Relaxed point defects in Pb2ZrTiO6 (I4mm)

Each is one defect in a periodic cell, named by the atoms that it adds and removes. Nearby atoms may have rearranged, and its site needn't be the most stable one. Unless it was free, the lattice is the bulk crystal's, which may come from another functional.

One Zr vacancy (O36Pb12Ti6Zr5, charge +1, atomic moments summing to 0.9 μB), loosely relaxed in HSE06:
59
Lattice="8.5179 2.8393 -4.2139 -2.8393 8.5179 -4.2139 2.8393 8.5179 4.2139" pbc="T T T"
O 4.106 9.801 -6.778
O 5.705 12.173 -6.225
O 2.737 8.392 -4.691
O 5.789 5.537 -4.537
Pb 2.867 11.602 -4.421
Pb 5.694 8.592 -4.289
Pb 5.795 14.511 -4.305
Pb -0.273 8.418 -4.161
Pb 8.465 17.379 -4.039
O 4.305 10.009 -2.848
O 6.974 9.965 -2.84
O 4.353 12.68 -2.825
O 4.313 15.622 -2.769
O 1.447 4.234 -2.715
O 7.052 7.026 -2.713
O 1.475 12.657 -2.675
O 7.075 12.661 -2.73
O 7.437 4.125 -2.566
O -1.274 6.922 -2.629
O 1.468 6.943 -2.603
O 4.279 7.063 -2.62
O -1.719 9.817 -2.601
O 1.126 9.849 -2.597
O 7.019 15.581 -2.582
O 4.495 4.145 -2.547
Zr 2.756 8.643 -2.495
Zr 2.879 14.21 -2.459
Ti 5.548 5.806 -2.448
Zr 8.526 8.543 -2.443
Ti 0.077 11.522 -2.386
Zr 2.871 2.817 -2.281
Ti -0.001 5.652 -2.336
Ti 5.707 11.384 -2.275
Zr 8.495 14.156 -2.282
Ti 5.652 17.028 -2.273
O 5.731 5.581 -0.613
O -0.026 11.315 -0.581
O 0.037 5.524 -0.519
O 2.827 8.452 -0.525
O 8.518 8.544 -0.482
O 5.719 11.311 -0.526
O 3.005 14.177 -0.494
O 2.711 2.722 -0.33
Pb 0.014 3.017 -0.175
Pb 2.808 6.026 -0.244
Pb 0.096 8.69 -0.141
Pb 5.422 14.226 -0.077
Pb 5.707 8.58 -0.038
Pb 2.805 11.436 0.011
Pb 8.661 11.194 0.102
O 1.457 7.113 1.398
O 4.249 7.106 1.415
O 7.076 9.81 1.548
O 1.428 9.859 1.458
O 4.221 9.889 1.501
O 1.379 4.113 1.593
O 1.549 12.673 1.607
Ti 2.857 8.53 1.752
O 2.858 8.356 3.501

One Zr vacancy (O36Pb12Ti6Zr5, atomic moments summing to 1.7 μB), loosely relaxed in HSE06:
59
Lattice="8.5179 2.8393 -4.2139 -2.8393 8.5179 -4.2139 2.8393 8.5179 4.2139" pbc="T T T"
O 4.925 10.592 -6.276
O 5.489 11.147 -5.365
O 2.963 8.589 -4.812
O 5.652 5.698 -4.723
Pb 5.59 14.07 -4.378
Pb 5.695 8.226 -4.31
Pb 2.495 11.306 -4.336
Pb 8.469 5.45 -4.06
Pb -0.495 8.508 -4.072
O 7 12.764 -2.931
O 7.133 10.106 -2.771
O 4.371 12.708 -2.848
O 1.446 4.239 -2.737
O 4.252 4.366 -2.671
O 6.943 4.439 -2.674
O -1.265 6.876 -2.722
O 1.478 6.972 -2.679
O 4.349 7.128 -2.742
O 4.42 9.977 -2.663
O 1.39 12.751 -2.723
O 4.404 15.583 -2.66
O 7.055 7.149 -2.597
O 1.406 10.046 -2.627
O -1.339 10.098 -2.598
O 7.236 15.915 -2.629
Zr 2.809 8.551 -2.541
Zr 8.485 14.187 -2.469
Zr 2.862 2.776 -2.407
Zr 2.816 14.155 -2.447
Ti 5.566 16.921 -2.444
Ti 0.034 5.635 -2.345
Ti 5.632 5.698 -2.325
Zr 8.508 8.579 -2.254
Ti 5.671 11.326 -2.296
Ti -0.047 11.398 -2.337
O 0.106 5.671 -0.542
O 5.668 5.776 -0.522
O 2.976 8.48 -0.549
O 5.778 11.385 -0.533
O 0.028 11.52 -0.529
O 2.903 14.035 -0.504
O 2.906 2.887 -0.448
O 8.69 8.696 -0.296
Pb 5.294 8.422 -0.245
Pb 2.637 5.598 -0.108
Pb 0.047 8.434 -0.085
Pb 2.811 11.42 -0.066
Pb 0.174 14.13 -0.053
Pb 8.578 11.609 0.034
Pb 5.546 14.172 -0.032
O 1.468 7.146 1.437
O 1.415 9.865 1.428
O 4.261 7.163 1.532
O 4.26 9.877 1.451
O 1.537 12.712 1.508
O 1.479 4.32 1.594
O 7.457 10.084 1.652
Ti 2.824 8.515 1.76
O 2.849 8.583 3.529

One Zr vacancy (O36Pb12Ti6Zr5, charge -1, atomic moments summing to 0.9 μB), loosely relaxed in HSE06:
59
Lattice="8.5179 2.8393 -4.2139 -2.8393 8.5179 -4.2139 2.8393 8.5179 4.2139" pbc="T T T"
O 4.278 10.071 -6.736
O 4.855 10.551 -5.652
O 2.894 8.504 -4.77
O 5.697 5.644 -4.682
Pb 5.545 14.062 -4.437
Pb 5.667 8.387 -4.31
Pb 2.62 11.331 -4.254
Pb 8.482 5.565 -4.033
Pb -0.536 8.525 -4.01
O 4.349 12.688 -2.896
O 6.998 12.739 -2.901
O 7.101 10.094 -2.777
O 1.446 4.269 -2.695
O -1.276 6.882 -2.65
O 4.368 7.141 -2.733
O 4.407 9.988 -2.728
O 1.42 12.769 -2.719
O 4.437 15.562 -2.694
O 4.277 4.363 -2.604
O 7.007 4.482 -2.612
O 1.477 6.989 -2.607
O 7.1 7.147 -2.571
O 1.434 10.058 -2.601
O 7.217 15.814 -2.609
Zr 2.82 8.539 -2.475
O -1.331 10.136 -2.55
Zr 2.89 2.794 -2.361
Zr 2.843 14.194 -2.413
Zr 8.473 14.183 -2.417
Ti 5.588 16.954 -2.379
Ti 0.028 5.641 -2.292
Ti 5.641 5.698 -2.33
Zr 8.522 8.587 -2.265
Ti 5.683 11.345 -2.284
Ti -0.017 11.403 -2.299
O 0.103 5.648 -0.492
O 5.686 5.806 -0.507
O 3.024 8.51 -0.503
O 5.701 11.412 -0.536
O 0.063 11.519 -0.497
O 2.961 14.068 -0.483
O 2.885 2.914 -0.413
O 8.708 8.681 -0.324
Pb 5.395 8.448 -0.151
Pb 2.706 5.566 -0.082
Pb 0.039 8.467 -0.067
Pb 2.822 11.453 -0.019
Pb 5.555 14.183 0.011
Pb 8.842 11.55 0.093
Pb 0.076 14.166 0.059
O 1.47 7.182 1.426
O 1.413 9.855 1.414
O 4.234 9.916 1.491
O 1.517 4.344 1.615
O 4.294 7.193 1.57
O 7.254 9.932 1.649
O 1.546 12.71 1.559
Ti 2.832 8.544 1.747
O 2.812 8.606 3.53

One Zr vacancy (O36Pb12Ti6Zr5, charge -2), loosely relaxed in HSE06:
59
Lattice="8.5179 2.8393 -4.2139 -2.8393 8.5179 -4.2139 2.8393 8.5179 4.2139" pbc="T T T"
O 4.105 9.82 -6.799
Pb 7.828 11.423 -5.033
O 6.4 5.467 -4.764
O 2.779 8.506 -4.695
Pb 3.504 11.411 -4.726
O 5.696 11.145 -4.413
Pb -0.441 8.614 -4.337
Pb 5.818 14.487 -4.263
Pb 5.676 8.684 -4.219
Pb 8.45 17.21 -3.996
Pb 8.323 5.251 -3.666
O 4.32 7.058 -2.8
O 1.389 4.243 -2.671
O 4.303 4.309 -2.711
O -1.217 7.047 -2.673
O 4.249 12.675 -2.701
O 4.378 15.573 -2.695
O 1.512 6.916 -2.589
O 7.088 6.927 -2.597
O 4.302 9.894 -2.587
O -1.408 9.953 -2.638
O 7.084 12.751 -2.557
O 1.18 12.893 -2.617
O 7.131 15.619 -2.555
O 7.006 9.851 -2.503
O 1.265 9.956 -2.464
Zr 8.65 14.113 -2.493
O 6.9 4.259 -2.424
Zr 2.751 8.587 -2.436
Zr 8.536 8.563 -2.446
Ti 0.06 11.428 -2.444
Ti 5.725 11.431 -2.358
Zr 2.804 14.213 -2.426
Zr 2.873 2.832 -2.338
Ti 0.003 5.663 -2.337
Ti 5.545 5.76 -2.275
Ti 5.632 17.02 -2.283
O -0.172 11.466 -0.598
O -0.047 5.744 -0.526
O 5.463 5.775 -0.494
O 3.004 8.292 -0.453
O 8.689 8.322 -0.489
O 5.616 11.387 -0.536
O 3.022 14.124 -0.476
O 2.805 2.677 -0.421
Pb 2.995 11.528 -0.167
Pb 2.783 5.857 -0.136
Pb 5.611 8.649 -0.121
Pb 5.488 14.221 -0.069
Pb 8.727 11.359 0.126
O 1.521 9.893 1.21
O 1.203 3.976 1.282
O 4.257 9.937 1.332
O 1.492 12.834 1.437
O 7.114 9.831 1.493
O 1.611 7.038 1.647
Ti 2.793 8.614 1.607
O 4.318 7.274 1.682
O 2.861 9.057 3.497

One Zr vacancy (O36Pb12Ti6Zr5, charge -3, atomic moments summing to 0.9 μB), loosely relaxed in HSE06:
59
Lattice="8.5179 2.8393 -4.2139 -2.8393 8.5179 -4.2139 2.8393 8.5179 4.2139" pbc="T T T"
O 4.098 9.851 -6.815
Pb 7.832 11.454 -4.978
Pb 3.526 11.46 -4.803
O 5.957 5.517 -4.682
O 2.8 8.506 -4.715
O 5.69 11.154 -4.447
Pb -0.414 8.583 -4.269
Pb 5.823 14.526 -4.315
Pb 5.661 8.675 -4.218
Pb 8.457 17.292 -3.99
Pb 8.439 5.301 -3.814
O 4.29 7.05 -2.793
O 1.38 4.233 -2.683
O 4.275 4.295 -2.682
O 4.251 12.659 -2.728
O 4.376 15.582 -2.712
O 1.498 6.918 -2.612
O -1.216 7.036 -2.647
O 7.068 7.009 -2.624
O -1.351 9.945 -2.601
O 4.334 9.87 -2.599
O 7.042 12.761 -2.626
O 1.251 12.857 -2.645
O 7.105 15.652 -2.602
O 6.936 4.291 -2.509
O 7.034 9.913 -2.539
O 1.295 9.955 -2.497
Ti 5.599 5.766 -2.368
Zr 2.752 8.584 -2.438
Zr 8.536 8.567 -2.446
Ti 0.066 11.436 -2.41
Ti 5.716 11.412 -2.363
Zr 8.585 14.14 -2.433
Zr 2.852 14.177 -2.439
Zr 2.861 2.815 -2.325
Ti 0.019 5.65 -2.315
Ti 5.622 17.035 -2.301
O 5.557 5.743 -0.56
O -0.119 11.425 -0.57
O -0.012 5.7 -0.514
O 2.976 8.346 -0.46
O 8.647 8.375 -0.476
O 5.602 11.401 -0.541
O 2.991 14.096 -0.489
O 2.745 2.712 -0.401
Pb 2.867 5.821 -0.08
Pb 5.569 8.603 -0.102
Pb 2.942 11.531 -0.112
Pb 5.566 14.194 -0.032
Pb 8.737 11.412 0.088
O 1.515 9.908 1.379
O 4.252 9.91 1.382
O 1.312 4.069 1.47
O 7.098 9.834 1.518
O 1.488 12.821 1.496
O 1.608 7.035 1.599
O 4.317 7.205 1.551
Ti 2.775 8.58 1.628
O 2.878 8.76 3.507

One Zr vacancy (O36Pb12Ti6Zr5, charge -4), relaxed in HSE06:
59
Lattice="8.5179 2.8393 -4.2139 -2.8393 8.5179 -4.2139 2.8393 8.5179 4.2139" pbc="T T T"
O 4.12 9.835 -6.836
Pb 7.84 11.515 -4.933
Pb 3.519 11.519 -4.836
O 5.7 5.565 -4.658
O 2.83 8.511 -4.723
O 5.678 11.16 -4.47
Pb 5.816 14.555 -4.35
Pb -0.407 8.6 -4.209
Pb 5.642 8.73 -4.245
Pb 8.517 5.432 -3.988
Pb 8.505 17.338 -4.034
O 4.281 7.063 -2.757
O 1.354 4.201 -2.673
O 4.267 12.665 -2.728
O 7.036 12.737 -2.672
O 1.297 12.825 -2.658
O 4.344 15.606 -2.721
O 4.214 4.332 -2.648
O 6.906 4.293 -2.577
O 1.495 6.913 -2.613
O -1.224 7.017 -2.64
O 7.069 7.028 -2.635
O 4.338 9.88 -2.601
O 7.028 9.921 -2.565
O -1.326 9.968 -2.596
O 7.053 15.631 -2.623
Zr 8.539 8.569 -2.456
O 1.308 9.947 -2.507
Ti 5.639 5.771 -2.405
Zr 2.762 8.582 -2.421
Ti 0.058 11.432 -2.396
Ti 5.705 11.398 -2.356
Zr 8.538 14.15 -2.388
Zr 2.869 14.156 -2.423
Zr 2.874 2.81 -2.326
Ti 0.03 5.649 -2.311
Ti 5.631 17.035 -2.307
O 5.612 5.713 -0.579
O -0.093 11.389 -0.552
O -0.004 5.674 -0.514
O 2.961 8.384 -0.453
O 8.61 8.393 -0.481
O 5.602 11.395 -0.536
O 2.934 14.064 -0.474
O 2.775 2.736 -0.396
Pb 2.912 5.797 -0.062
Pb 5.573 8.573 -0.079
Pb 2.894 11.536 -0.064
Pb 5.672 14.181 0.002
Pb 8.827 11.409 0.071
O 1.382 4.138 1.531
O 1.586 7.036 1.549
O 4.308 7.147 1.486
O 7.116 9.849 1.526
O 1.517 9.912 1.509
O 4.262 9.869 1.45
O 1.474 12.799 1.544
Ti 2.776 8.551 1.665
O 2.884 8.507 3.51

One interstitial Zr atom (O36Pb12Ti6Zr7, charge +4), loosely relaxed in r2SCAN:
61
Lattice="8.5179 2.8393 -4.2139 -2.8393 8.5179 -4.2139 2.8393 8.5179 4.2139" pbc="T T T"
O 4.103 10.066 -6.78
Zr 5.81 11.318 -6.598
Pb 2.972 11.453 -5.021
O 2.609 8.693 -4.773
O 5.882 11.131 -4.593
O 5.755 5.551 -4.499
O 0.163 11.122 -4.495
Pb 5.732 14.322 -4.463
Pb 5.7 8.464 -4.42
Pb -0.023 8.627 -4.434
Pb 8.44 16.923 -4.306
Pb 8.404 5.678 -4.117
O 4.222 12.681 -3.151
O 1.263 7.062 -2.769
O 4.331 7.094 -2.763
O 4.216 9.998 -2.751
O -1.429 6.889 -2.724
O 7.091 7.089 -2.69
Ti 5.859 11.346 -2.687
O 1.458 12.688 -2.679
Zr 2.846 14.408 -2.709
O 4.403 4.191 -2.56
Zr 2.812 8.425 -2.619
O -1.197 9.874 -2.57
O 6.884 12.884 -2.552
O 4.497 15.539 -2.598
Ti 5.627 5.765 -2.453
O 1.389 4.342 -2.427
O 7.185 4.348 -2.426
Ti -0.02 11.427 -2.358
O 7.208 15.877 -2.4
Ti 5.632 17.081 -2.421
Zr 8.53 8.567 -2.312
O 7.041 9.998 -2.283
Zr 2.866 2.873 -2.184
O 1.567 10.119 -2.234
Zr 8.374 14.228 -2.229
Ti -0.014 5.777 -2.148
Zr 3.081 11.558 -1.927
O 3.095 13.554 -0.852
O 5.087 11.444 -0.823
O 5.562 5.827 -0.588
O 2.808 8.318 -0.526
O 0.022 5.952 -0.37
O -0.077 11.49 -0.431
O 8.706 8.408 -0.331
Pb 0.39 8.753 -0.276
Pb 5.421 8.946 -0.315
Pb 5.316 13.934 -0.311
Pb 2.806 5.94 -0.123
Pb 8.578 11.395 -0.084
Pb 2.737 11.38 0.757
O 7.011 9.875 1.399
O 1.448 4.171 1.572
O 1.536 7.104 1.675
O 4.215 7.217 1.703
O 1.35 9.814 1.726
O 4.184 9.91 1.741
Ti 2.809 8.471 2.033
O 1.516 12.78 1.957
O 2.813 8.522 3.83

One interstitial Zr atom (O36Pb12Ti6Zr7, charge +2), loosely relaxed in r2SCAN:
61
Lattice="8.5179 2.8393 -4.2139 -2.8393 8.5179 -4.2139 2.8393 8.5179 4.2139" pbc="T T T"
O 4.054 9.927 -6.897
Zr 5.577 11.301 -6.679
O 2.802 8.404 -4.755
O 5.543 11.209 -4.632
O 5.831 5.618 -4.486
Pb 6.684 13.305 -4.453
Pb 5.735 8.745 -4.323
Pb 2.975 11.449 -4.33
Pb 8.43 16.862 -4.306
Pb -0.041 8.583 -4.224
O 1.322 12.841 -2.884
O 4.383 15.457 -2.77
O 4.427 4.073 -2.652
O 1.23 7.105 -2.695
O 1.435 10.018 -2.694
O 7.129 10.112 -2.669
O 1.468 4.372 -2.613
Ti 5.546 5.558 -2.641
O 4.097 6.813 -2.634
O -1.519 6.948 -2.617
Zr 8.575 8.617 -2.62
O 4.407 9.778 -2.605
O -1.304 9.857 -2.576
O 7.183 15.686 -2.627
O 6.908 7.227 -2.511
Zr 2.825 8.5 -2.496
Ti 0.074 11.458 -2.547
O 4.124 12.535 -2.541
Ti -0.049 5.659 -2.407
Ti 5.649 16.989 -2.357
Zr 2.791 2.799 -2.333
O 7.237 4.602 -2.291
Zr 2.767 14.2 -2.319
Ti 5.628 11.362 -2.226
Zr 8.538 14.164 -2.231
O 6.874 12.768 -2.005
O 0.306 11.644 -0.685
Zr 7.417 6.599 -0.612
O -0.054 5.64 -0.52
O 5.576 5.758 -0.483
O 2.899 8.429 -0.458
O 8.437 8.392 -0.521
O 2.73 2.772 -0.368
O 5.575 11.109 -0.397
O 2.795 14.088 -0.358
Pb 3.022 5.849 -0.252
Pb 0.308 8.458 -0.234
Pb 8.272 11.055 -0.215
Pb 5.252 8.731 -0.136
Pb 2.7 11.413 -0.092
Pb 5.479 14.185 -0.143
Pb 0.082 2.819 -0.034
O 1.361 9.808 1.5
O 1.314 4.09 1.62
O 7.043 9.736 1.575
O 1.539 12.683 1.629
O 1.549 7.098 1.692
O 4.213 7.195 1.686
O 4.112 9.915 1.651
Ti 2.805 8.538 1.978
O 2.723 8.667 3.796

One interstitial Zr atom (O36Pb12Ti6Zr7, charge +3, atomic moments summing to 0.7 μB), relaxed in r2SCAN:
61
Lattice="8.5179 2.8393 -4.2139 -2.8393 8.5179 -4.2139 2.8393 8.5179 4.2139" pbc="T T T"
O 4.033 9.931 -6.917
Zr 5.574 11.268 -6.699
O 2.777 8.41 -4.758
O 5.553 11.167 -4.644
O 5.854 5.579 -4.469
Pb 6.615 13.292 -4.51
Pb 5.763 8.737 -4.329
Pb 2.982 11.453 -4.332
Pb 8.427 16.827 -4.282
Pb -0.03 8.56 -4.233
O 1.313 12.824 -2.766
O 4.373 15.477 -2.788
O 1.219 7.135 -2.651
O 1.43 10.011 -2.691
O 7.107 10.072 -2.651
O 4.457 4.054 -2.608
O 1.483 4.395 -2.597
Ti 5.531 5.555 -2.633
O 4.089 6.8 -2.636
O -1.538 6.93 -2.639
Zr 8.575 8.605 -2.606
O -1.31 9.831 -2.603
O 4.398 9.817 -2.592
O 4.184 12.59 -2.602
O 7.184 15.705 -2.602
O 6.881 7.242 -2.502
Zr 2.842 8.498 -2.534
Ti 0.079 11.425 -2.528
Ti -0.042 5.661 -2.404
Ti 5.635 16.988 -2.364
Zr 2.798 2.817 -2.305
Ti 5.633 11.34 -2.262
Zr 2.771 14.208 -2.31
O 7.272 4.652 -2.2
O 6.989 12.752 -2.228
Zr 8.541 14.18 -2.208
Zr 7.389 6.598 -0.631
O 0.223 11.483 -0.6
O -0.05 5.684 -0.511
O 5.544 5.781 -0.466
O 2.848 8.414 -0.482
O 8.422 8.389 -0.515
O 5.629 11.214 -0.425
O 2.864 14.134 -0.351
O 2.729 2.801 -0.34
Pb 3.04 5.857 -0.243
Pb 0.383 8.426 -0.246
Pb 8.261 11.047 -0.224
Pb 5.257 8.765 -0.106
Pb 2.684 11.379 -0.077
Pb 5.447 14.157 -0.148
Pb 0.091 2.801 -0.001
O 1.396 9.842 1.489
O 1.519 7.138 1.628
O 7.018 9.742 1.564
O 4.111 9.94 1.607
O 1.544 12.703 1.6
O 1.287 4.056 1.689
O 4.209 7.213 1.677
Ti 2.8 8.549 1.979
O 2.703 8.673 3.789

One interstitial Zr atom (O36Pb12Ti6Zr7, charge +5, atomic moments summing to 0.9 μB), loosely relaxed in r2SCAN:
61
Lattice="8.5179 2.8393 -4.2139 -2.8393 8.5179 -4.2139 2.8393 8.5179 4.2139" pbc="T T T"
O 4.096 10.068 -6.796
Zr 5.81 11.33 -6.601
Pb 2.984 11.425 -5.028
O 2.609 8.694 -4.779
O 5.885 11.133 -4.587
O 5.789 5.543 -4.509
O 0.157 11.117 -4.492
Pb 5.707 14.307 -4.452
Pb 5.694 8.45 -4.426
Pb -0.02 8.626 -4.428
Pb 8.428 16.925 -4.313
Pb 8.396 5.679 -4.108
O 4.203 12.671 -3.129
O 1.262 7.059 -2.79
O 4.327 7.068 -2.784
O 4.223 9.983 -2.755
O -1.433 6.903 -2.725
O 7.088 7.095 -2.688
Ti 5.853 11.33 -2.701
O 1.462 12.682 -2.696
Zr 2.821 14.394 -2.71
O 4.421 4.186 -2.562
Zr 2.822 8.406 -2.633
O -1.194 9.882 -2.558
O 6.886 12.862 -2.523
O 4.495 15.492 -2.546
O 1.394 4.352 -2.432
O 7.185 4.353 -2.409
Ti 5.634 5.765 -2.446
Ti -0.027 11.439 -2.372
O 7.218 15.871 -2.403
Ti 5.624 17.055 -2.419
Zr 8.52 8.573 -2.31
O 1.565 10.102 -2.252
Zr 2.896 2.869 -2.179
O 7.016 9.996 -2.248
Zr 8.371 14.217 -2.246
Ti -0.025 5.818 -2.141
Zr 3.067 11.53 -1.922
O 5.018 11.425 -0.786
O 3.06 13.468 -0.797
O 5.563 5.855 -0.57
O 2.817 8.321 -0.537
O 0.023 5.975 -0.366
O -0.021 11.498 -0.431
O 8.692 8.377 -0.325
Pb 0.39 8.782 -0.301
Pb 5.431 8.914 -0.324
Pb 5.337 13.939 -0.313
Pb 2.79 5.936 -0.125
Pb 8.569 11.379 -0.102
Pb 2.796 11.464 0.807
O 7.01 9.861 1.406
O 1.459 4.192 1.587
O 1.415 9.884 1.646
O 1.517 7.143 1.691
O 4.223 7.235 1.719
O 4.164 9.957 1.689
O 1.533 12.788 1.926
Ti 2.812 8.47 2.02
O 2.799 8.571 3.82

One interstitial Zr atom (O36Pb12Ti6Zr7, charge +5, atomic moments summing to 0.9 μB), loosely relaxed in HSE06:
61
Lattice="8.5179 2.8393 -4.2139 -2.8393 8.5179 -4.2139 2.8393 8.5179 4.2139" pbc="T T T"
O 4.098 10.066 -6.787
Zr 5.813 11.33 -6.596
Pb 2.995 11.416 -5.014
O 2.629 8.676 -4.797
O 5.866 11.146 -4.595
O 5.788 5.559 -4.52
O 0.162 11.117 -4.493
Pb 5.683 8.436 -4.407
Pb -0.022 8.65 -4.404
Pb 5.688 14.318 -4.444
Pb 8.427 16.91 -4.288
Pb 8.388 5.685 -4.092
O 4.2 12.678 -3.13
O 1.26 7.055 -2.783
O 4.338 7.072 -2.781
O 4.216 9.977 -2.764
O -1.428 6.909 -2.707
O 7.093 7.093 -2.679
Ti 5.854 11.329 -2.709
O 1.463 12.68 -2.698
Zr 2.811 14.383 -2.713
O 4.429 4.184 -2.552
Zr 2.822 8.404 -2.629
O -1.196 9.886 -2.561
O 4.473 15.503 -2.559
O 6.903 12.846 -2.53
O 1.401 4.348 -2.438
O 7.187 4.349 -2.422
Ti 5.63 5.768 -2.438
Ti -0.036 11.446 -2.361
O 7.208 15.855 -2.421
Ti 5.622 17.046 -2.411
Zr 8.517 8.578 -2.308
O 7.009 9.995 -2.274
O 1.566 10.096 -2.255
Zr 2.904 2.875 -2.162
Zr 8.376 14.212 -2.242
Ti -0.027 5.825 -2.132
Zr 3.064 11.526 -1.945
O 5.004 11.418 -0.812
O 3.061 13.443 -0.811
O 5.575 5.857 -0.582
O 2.815 8.31 -0.557
O -0.024 11.493 -0.457
O 0.03 5.963 -0.375
O 8.685 8.396 -0.338
Pb 0.393 8.799 -0.293
Pb 5.433 8.927 -0.304
Pb 5.316 13.918 -0.313
Pb 2.778 5.948 -0.112
Pb 8.578 11.375 -0.072
Pb 2.815 11.47 0.827
O 7.019 9.876 1.421
O 1.454 4.195 1.596
O 1.431 9.899 1.625
O 1.518 7.152 1.693
O 4.222 7.237 1.718
O 4.172 9.963 1.683
O 1.526 12.792 1.899
Ti 2.816 8.464 2.032
O 2.81 8.561 3.811

One interstitial Zr atom (O36Pb12Ti6Zr7, charge +4), relaxed in HSE06:
61
Lattice="8.5179 2.8393 -4.2139 -2.8393 8.5179 -4.2139 2.8393 8.5179 4.2139" pbc="T T T"
O 4.098 10.067 -6.778
Zr 5.815 11.315 -6.589
Pb 2.98 11.457 -5.021
O 2.618 8.679 -4.791
O 5.859 11.137 -4.6
O 5.756 5.561 -4.498
O 0.164 11.119 -4.494
Pb 5.694 8.462 -4.398
Pb -0.03 8.644 -4.41
Pb 5.721 14.321 -4.445
Pb 8.437 16.918 -4.281
Pb 8.393 5.688 -4.096
O 4.216 12.688 -3.149
O 1.259 7.058 -2.762
O 4.341 7.1 -2.759
O 4.204 9.997 -2.752
O -1.431 6.884 -2.7
O 7.095 7.087 -2.684
Ti 5.869 11.348 -2.69
O 1.462 12.685 -2.676
Zr 2.837 14.411 -2.719
Zr 2.81 8.419 -2.62
O -1.193 9.871 -2.571
O 6.908 12.868 -2.571
O 4.478 15.556 -2.628
O 4.412 4.185 -2.547
O 1.39 4.337 -2.451
O 7.184 4.336 -2.442
Ti 5.618 5.774 -2.445
O 7.203 15.863 -2.42
Ti 5.626 17.071 -2.411
Zr 8.53 8.57 -2.31
O 7.033 9.993 -2.314
Ti -0.026 11.433 -2.347
Zr 2.866 2.878 -2.163
O 1.572 10.115 -2.243
Zr 8.381 14.224 -2.213
Ti -0.017 5.776 -2.139
Zr 3.077 11.56 -1.931
O 5.092 11.446 -0.855
O 3.113 13.557 -0.879
O 5.568 5.825 -0.601
O 2.803 8.314 -0.548
O -0.07 11.486 -0.453
O 0.034 5.933 -0.38
O 8.71 8.423 -0.344
Pb 0.393 8.76 -0.259
Pb 5.429 8.952 -0.292
Pb 5.304 13.922 -0.302
Pb 2.796 5.957 -0.109
Pb 8.57 11.387 -0.06
Pb 2.74 11.377 0.755
O 7.015 9.892 1.408
O 1.445 4.169 1.585
O 1.537 7.112 1.672
O 4.211 7.226 1.685
O 1.369 9.826 1.718
O 4.182 9.922 1.739
O 1.521 12.766 1.937
Ti 2.812 8.465 2.051
O 2.822 8.51 3.827

One interstitial Zr atom (O36Pb12Ti6Zr7, charge +3, atomic moments summing to 0.7 μB), loosely relaxed in HSE06:
61
Lattice="8.5179 2.8393 -4.2139 -2.8393 8.5179 -4.2139 2.8393 8.5179 4.2139" pbc="T T T"
O 4.043 9.911 -6.923
Zr 5.578 11.262 -6.711
O 2.778 8.419 -4.771
O 5.555 11.169 -4.676
O 5.834 5.585 -4.463
Pb 6.609 13.278 -4.515
Pb 5.767 8.764 -4.306
Pb 3.01 11.461 -4.311
Pb 8.416 16.809 -4.261
Pb -0.031 8.553 -4.199
O 1.328 12.817 -2.763
O 4.362 15.493 -2.795
O -1.525 6.939 -2.652
O 1.232 7.122 -2.664
O 1.419 10 -2.701
O 7.092 10.064 -2.656
O 4.433 4.074 -2.619
O 1.466 4.383 -2.597
Ti 5.52 5.555 -2.634
O 4.102 6.819 -2.64
Zr 8.572 8.612 -2.609
O -1.329 9.842 -2.617
O 4.386 9.837 -2.611
O 4.198 12.595 -2.598
O 7.179 15.693 -2.604
O 6.911 7.229 -2.506
Zr 2.842 8.498 -2.53
Ti 0.093 11.429 -2.532
Ti -0.049 5.663 -2.391
Zr 2.791 2.815 -2.297
Zr 2.778 14.208 -2.308
Ti 5.636 16.99 -2.348
O 7.257 4.63 -2.232
Ti 5.634 11.342 -2.242
O 6.998 12.744 -2.245
Zr 8.53 14.179 -2.189
Zr 7.38 6.603 -0.629
O 0.216 11.477 -0.629
O -0.049 5.7 -0.525
O 5.55 5.775 -0.472
O 2.849 8.426 -0.5
O 8.427 8.377 -0.536
O 5.629 11.211 -0.434
O 2.873 14.131 -0.364
O 2.741 2.8 -0.348
Pb 3.043 5.862 -0.215
Pb 0.403 8.437 -0.227
Pb 8.252 11.031 -0.184
Pb 5.245 8.75 -0.083
Pb 5.429 14.151 -0.106
Pb 0.096 2.803 0.035
Pb 2.668 11.383 -0.048
O 1.402 9.854 1.495
O 1.511 7.152 1.618
O 7.034 9.756 1.559
O 4.124 9.922 1.61
O 1.529 12.713 1.598
O 1.314 4.081 1.651
O 4.202 7.206 1.663
Ti 2.797 8.545 1.988
O 2.707 8.647 3.774
